Relaxed structures from a DFT study of (benzene)(1,3-cyclohexadiene)ruthenium adsorbed on bare Co(0001)

They can include metastable forms and reference structures, such as a clean host or a free molecule. Learned potentials proposed many of the starting structures, and made any amorphous part.

A slab (C12Co64H14Ru, net moment 115.4 μB), relaxed in r2SCAN+rVV10 with the first 32 atoms held:
91
Lattice="9.8533 0 0 -4.9267 8.5332 0 0 0 27" pbc="T T F"
Co 0 1.422 5
Co 2.463 1.422 5
Co 4.927 1.422 5
Co 7.39 1.422 5
Co -1.232 3.555 5
Co 1.232 3.555 5
Co 3.695 3.555 5
Co 6.158 3.555 5
Co -2.463 5.689 5
Co 0 5.689 5
Co 2.463 5.689 5
Co 4.927 5.689 5
Co -3.695 7.822 5
Co -1.232 7.822 5
Co 1.232 7.822 5
Co 3.695 7.822 5
Co 1.232 0.711 7.001
Co 3.695 0.711 7.001
Co 6.158 0.711 7.001
Co 8.622 0.711 7.001
Co 0 2.844 7.001
Co 2.463 2.844 7.001
Co 4.927 2.844 7.001
Co 7.39 2.844 7.001
Co -1.232 4.978 7.001
Co 1.232 4.978 7.001
Co 3.695 4.978 7.001
Co 6.158 4.978 7.001
Co -2.463 7.111 7.001
Co 0 7.111 7.001
Co 2.463 7.111 7.001
Co 4.927 7.111 7.001
Co 2.421 1.437 9.045
Co 3.675 3.567 9.046
Co -2.494 5.708 9.043
Co 4.893 5.718 9.045
Co -1.264 7.839 9.043
Co -0.044 1.436 9.091
Co 4.905 1.442 9.069
Co 7.359 1.44 9.117
Co -1.271 3.566 9.073
Co 1.188 3.575 9.053
Co 6.13 3.564 9.069
Co -0.035 5.709 9.053
Co 2.425 5.717 9.053
Co -3.735 7.845 9.069
Co 1.203 7.851 9.073
Co 3.661 7.853 9.09
Co 3.662 0.71 10.943
Co 2.432 2.881 10.943
Co 3.648 4.987 10.943
Co 6.143 5.006 10.943
Co 1.229 0.754 11.013
Co -0.041 2.89 11.009
Co 4.904 2.857 11.001
Co -1.26 5 10.975
Co 1.195 4.999 10.981
Co -2.487 7.125 10.963
Co -0.033 7.125 10.975
Co 2.403 7.124 11.009
Co 4.888 7.092 11.013
Co 6.123 0.718 11.067
Co 8.592 0.728 11.142
Co 7.366 2.872 11.066
C -0.026 0.86 12.748
C 4.168 8.128 12.75
H 1.111 0.733 12.816
H 4.283 3.216 12.812
H 4.845 7.206 12.817
Ru 7.126 1.578 13.472
C 5.017 2.795 13.527
H 4 0.883 13.623
H 6.161 4.634 13.616
H -0.251 2.797 13.744
H 2.379 7.359 13.748
C -0.604 1.762 13.792
C 3.099 8.181 13.794
C 4.799 1.496 14.025
C 6.033 3.637 14.021
C 5.651 1.017 15.038
C 6.877 3.143 15.033
C -0.307 1.074 15.137
C 3.845 8.269 15.139
H 0.775 0.906 15.235
H 4.529 7.415 15.239
H 5.524 0.012 15.423
H -2.17 3.758 15.414
C 6.637 1.866 15.599
H -0.589 1.714 15.976
H 3.15 8.197 15.978
H 7.238 1.522 16.426

A slab (C12Co64H14Ru, net moment 115.4 μB), relaxed in r2SCAN+rVV10 with the first 32 atoms held:
91
Lattice="9.8533 0 0 -4.9267 8.5332 0 0 0 27" pbc="T T F"
Co 0 1.422 5
Co 2.463 1.422 5
Co 4.927 1.422 5
Co 7.39 1.422 5
Co -1.232 3.555 5
Co 1.232 3.555 5
Co 3.695 3.555 5
Co 6.158 3.555 5
Co -2.463 5.689 5
Co 0 5.689 5
Co 2.463 5.689 5
Co 4.927 5.689 5
Co -3.695 7.822 5
Co -1.232 7.822 5
Co 1.232 7.822 5
Co 3.695 7.822 5
Co 1.232 0.711 7.001
Co 3.695 0.711 7.001
Co 6.158 0.711 7.001
Co 8.622 0.711 7.001
Co 0 2.844 7.001
Co 2.463 2.844 7.001
Co 4.927 2.844 7.001
Co 7.39 2.844 7.001
Co -1.232 4.978 7.001
Co 1.232 4.978 7.001
Co 3.695 4.978 7.001
Co 6.158 4.978 7.001
Co -2.463 7.111 7.001
Co 0 7.111 7.001
Co 2.463 7.111 7.001
Co 4.927 7.111 7.001
Co 3.657 3.58 9.05
Co -0.034 1.445 9.088
Co 2.416 1.44 9.071
Co 4.886 1.446 9.056
Co 7.348 1.446 9.058
Co -1.268 3.575 9.067
Co 1.184 3.579 9.066
Co 6.119 3.58 9.062
Co -2.506 5.711 9.056
Co -0.042 5.715 9.06
Co 2.422 5.712 9.057
Co 4.888 5.713 9.06
Co -1.271 7.844 9.059
Co 1.19 7.845 9.063
Co 3.653 7.843 9.058
Co -3.737 7.853 9.074
Co 1.206 0.726 11.046
Co 3.675 0.73 10.977
Co 6.122 0.729 10.989
Co 8.569 0.721 10.978
Co -0.041 2.87 11.021
Co 2.45 2.88 10.963
Co 4.896 2.865 10.985
Co 7.346 2.866 10.987
Co -1.268 5.004 10.983
Co 1.202 5.008 10.981
Co 3.662 4.998 10.985
Co 6.125 4.998 10.993
Co -2.49 7.121 10.979
Co -0.034 7.131 10.991
Co 2.424 7.128 10.988
Co 4.886 7.119 10.985
H 1.708 0.813 12.958
H 0.441 3.097 12.995
H 4.305 8.055 13.535
C 0.927 1.009 13.724
C 0.301 2.302 13.745
H 4.337 1.868 13.831
H 3.619 4.239 13.894
C -4.749 8.335 14.243
H -4.071 7.479 14.287
C 3.897 2.268 14.741
C 3.483 3.617 14.774
C -0.34 2.603 14.983
H -0.776 3.579 15.169
Ru 1.749 2.26 15.272
C 9.439 0.121 15.623
H 3.438 8.424 15.646
H 4.037 0.389 15.835
C 3.72 1.423 15.875
C 2.81 4.115 15.913
H 2.438 5.133 15.922
C -0.193 1.579 15.971
H 4.98 8.032 16.39
H -0.479 1.854 16.985
C 3.086 1.933 17.024
C 2.608 3.273 17.036
H 2.902 1.288 17.873
H 2.065 3.64 17.897

The free adsorbate (C12H14Ru), relaxed in r2SCAN+rVV10:
27
C12H14Ru
Ru -0.344 0.191 -0.265
C -1.342 2.164 -0.628
C -1.095 2.006 0.754
C -1.566 0.865 1.454
C -2.291 -0.123 0.736
C -2.546 0.023 -0.645
C -2.024 1.144 -1.341
H -0.945 3.023 -1.153
H -0.501 2.744 1.277
H -1.365 0.743 2.509
H -2.616 -1.021 1.246
H -3.071 -0.756 -1.183
H -2.178 1.239 -2.408
C 1.651 -1.798 0.944
C 2.394 -0.457 0.945
C 1.787 0.48 -0.08
C 1.454 -0.002 -1.388
C 0.758 -1.245 -1.384
C 0.527 -1.775 -0.073
H 2.338 -2.626 0.723
H 1.232 -2.006 1.932
H 2.337 0.012 1.931
H 3.462 -0.6 0.735
H 2.144 1.507 -0.028
H 1.606 0.563 -2.301
H 0.353 -1.675 -2.294
H -0.159 -2.618 -0.015

A slab (C12Co64H14Ru, net moment 103.1 μB), relaxed in rev-vdW-DF2 with the first 32 atoms held:
91
Lattice="9.8918 0 0 -4.9459 8.5665 0 0 0 27.1053" pbc="T T F"
Co 0 1.428 5.019
Co 2.473 1.428 5.019
Co 4.946 1.428 5.019
Co 7.419 1.428 5.019
Co -1.237 3.569 5.019
Co 1.237 3.569 5.019
Co 3.709 3.569 5.019
Co 6.182 3.569 5.019
Co -2.473 5.711 5.019
Co 0 5.711 5.019
Co 2.473 5.711 5.019
Co 4.946 5.711 5.019
Co -3.709 7.853 5.019
Co -1.237 7.853 5.019
Co 1.237 7.853 5.019
Co 3.709 7.853 5.019
Co 1.237 0.714 7.028
Co 3.709 0.714 7.028
Co 6.182 0.714 7.028
Co 8.656 0.714 7.028
Co 0 2.855 7.028
Co 2.473 2.855 7.028
Co 4.946 2.855 7.028
Co 7.419 2.855 7.028
Co -1.237 4.997 7.028
Co 1.237 4.997 7.028
Co 3.709 4.997 7.028
Co 6.182 4.997 7.028
Co -2.473 7.139 7.028
Co 0 7.139 7.028
Co 2.473 7.139 7.028
Co 4.946 7.139 7.028
Co 2.479 1.419 9.046
Co 4.957 5.711 9.047
Co -0.002 1.417 9.079
Co 4.969 1.424 9.073
Co 7.431 1.421 9.112
Co -1.236 3.56 9.07
Co 1.24 3.567 9.058
Co 3.727 3.559 9.058
Co 6.197 3.552 9.073
Co -2.461 5.707 9.053
Co 0.009 5.706 9.063
Co 2.478 5.71 9.058
Co -3.704 7.85 9.069
Co -1.227 7.845 9.053
Co 1.245 7.858 9.071
Co 3.718 7.86 9.08
Co 1.277 0.746 11.022
Co 3.716 0.691 10.969
Co 4.959 2.848 11.025
Co 0.005 2.877 11.006
Co 2.476 2.872 10.973
Co -1.228 5 11.002
Co 1.239 4.996 11.006
Co 3.697 4.988 10.974
Co 6.206 5.004 10.969
Co -2.455 7.129 10.992
Co 0.003 7.131 11.002
Co 2.457 7.125 11.006
Co 4.938 7.09 11.024
Co 6.191 0.692 11.074
Co 7.443 2.861 11.072
Co 8.666 0.708 11.172
C 0.034 0.832 12.744
C 4.246 8.132 12.748
H 1.191 0.709 12.792
H 4.341 3.2 12.796
H 4.927 7.19 12.796
Ru 7.244 1.541 13.462
C 5.11 2.764 13.487
H 4.09 0.841 13.603
H 6.251 4.621 13.58
C -0.522 1.73 13.804
H -0.175 2.775 13.754
H 2.462 7.35 13.77
C 3.195 8.172 13.813
C 4.896 1.463 14
C 6.127 3.614 13.987
C 5.748 0.99 15.022
C 6.974 3.127 15.006
C -0.221 1.04 15.149
H 0.87 0.871 15.243
C 3.948 8.265 15.155
H 4.637 7.403 15.253
H -2.111 3.755 15.39
H 0.671 8.548 15.419
C 6.737 1.847 15.582
H -0.5 1.684 15.997
H 3.252 8.193 16.005
H 7.338 1.509 16.422

A slab (C12Co64H14Ru, net moment 106.2 μB), relaxed in vdW-DF2 with the first 32 atoms held:
91
Lattice="10.2031 0 0 -5.1016 8.8362 0 0 0 27.9585" pbc="T T F"
Co 0 1.472 5.178
Co 2.55 1.472 5.178
Co 5.102 1.472 5.178
Co 7.652 1.472 5.178
Co -1.276 3.681 5.178
Co 1.276 3.681 5.178
Co 3.826 3.681 5.178
Co 6.377 3.681 5.178
Co -2.55 5.891 5.178
Co 0 5.891 5.178
Co 2.55 5.891 5.178
Co 5.102 5.891 5.178
Co -3.826 8.1 5.178
Co -1.276 8.1 5.178
Co 1.276 8.1 5.178
Co 3.826 8.1 5.178
Co 1.276 0.736 7.249
Co 3.826 0.736 7.249
Co 6.377 0.736 7.249
Co 8.928 0.736 7.249
Co 0 2.945 7.249
Co 2.55 2.945 7.249
Co 5.102 2.945 7.249
Co 7.652 2.945 7.249
Co -1.276 5.155 7.249
Co 1.276 5.155 7.249
Co 3.826 5.155 7.249
Co 6.377 5.155 7.249
Co -2.55 7.363 7.249
Co 0 7.363 7.249
Co 2.55 7.363 7.249
Co 5.102 7.363 7.249
Co 2.56 1.473 9.346
Co 7.668 1.477 9.346
Co 3.831 3.673 9.347
Co -1.256 8.093 9.349
Co 1.28 8.084 9.344
Co 0.012 1.467 9.358
Co 5.108 1.47 9.399
Co -1.265 3.676 9.368
Co 1.282 3.677 9.365
Co 6.394 3.669 9.352
Co -2.541 5.885 9.355
Co 0.009 5.884 9.366
Co 2.563 5.883 9.357
Co 5.112 5.881 9.354
Co -3.813 8.096 9.353
Co 3.836 8.094 9.357
Co -2.547 7.354 11.348
Co 1.273 0.729 11.354
Co 3.77 0.695 11.397
Co 6.463 0.683 11.37
Co 8.95 0.729 11.36
Co 0.007 2.938 11.365
Co 2.563 2.939 11.36
Co 7.649 2.936 11.384
Co 5.113 3.014 11.399
Co -1.269 5.151 11.361
Co 1.287 5.153 11.36
Co 3.831 5.158 11.355
Co 6.389 5.158 11.352
Co 2.569 7.347 11.36
Co 0.007 7.371 11.378
Co 5.114 7.357 11.358
Ru 5.266 1.377 13.3
H -0.712 6.201 14.317
H 2.176 1.975 14.507
H 3.439 3.931 14.536
H 0.669 4.161 14.571
H -1.827 8.579 14.749
H 5.931 3.829 14.807
C 3.825 0.66 14.919
C 5.31 2.952 14.948
C -0.94 5.492 15.105
C 2.987 1.895 15.236
C -0.158 4.338 15.249
C 3.837 3.209 15.255
C 5.165 0.559 15.389
C 5.942 1.76 15.403
H 7.008 1.722 15.595
H 0.533 8.436 15.57
H -2.634 6.604 15.848
C -2.022 5.717 15.966
H 2.511 1.745 16.215
H 3.766 3.686 16.243
C -0.457 3.412 16.256
H 0.143 2.517 16.363
C -2.318 4.793 16.975
C -1.535 3.641 17.121
H 7.048 4.967 17.64
H 8.438 2.926 17.901

The free adsorbate (C12H14Ru), relaxed in rev-vdW-DF2:
27
C12H14Ru
Ru 0.39 0.251 -0.125
C 2.161 1.338 -0.908
C 1.062 1.628 -1.765
C 0.301 0.566 -2.318
C 0.65 -0.791 -2.067
C 1.779 -1.065 -1.24
C 2.552 -0.013 -0.689
H 2.724 2.151 -0.448
H 0.76 2.662 -1.938
H -0.588 0.793 -2.908
H 0.055 -1.603 -2.482
H 2.03 -2.099 -1
H 3.395 -0.241 -0.036
C -1.56 -1.554 1.418
C -2.457 -0.487 0.768
C -1.642 0.751 0.434
C -0.709 1.282 1.39
C 0.122 0.291 1.996
C -0.134 -1.045 1.531
H -1.94 -1.832 2.42
H -1.565 -2.48 0.821
H -2.914 -0.876 -0.156
H -3.296 -0.216 1.436
H -2.16 1.487 -0.193
H -0.561 2.349 1.573
H 0.941 0.558 2.667
H 0.604 -1.804 1.818

The free adsorbate (C12H14Ru), relaxed in vdW-DF2:
27
C12H14Ru
Ru 0.41 0.214 -0.077
C 2.058 1.506 -1.118
C 0.883 1.51 -1.921
C 0.322 0.28 -2.388
C 0.907 -0.951 -2.014
C 2.062 -0.951 -1.164
C 2.657 0.271 -0.751
H 2.486 2.441 -0.781
H 0.411 2.448 -2.181
H -0.572 0.294 -2.998
H 0.473 -1.885 -2.34
H 2.491 -1.892 -0.846
H 3.541 0.259 -0.127
C -1.793 -1.513 1.317
C -2.546 -0.252 0.812
C -1.578 0.92 0.637
C -0.564 1.177 1.624
C 0.132 0.012 2.081
C -0.3 -1.219 1.48
H -2.21 -1.852 2.275
H -1.921 -2.342 0.616
H -3.037 -0.457 -0.143
H -3.343 0.027 1.516
H -1.998 1.79 0.137
H -0.27 2.172 1.936
H 0.979 0.087 2.753
H 0.322 -2.092 1.664
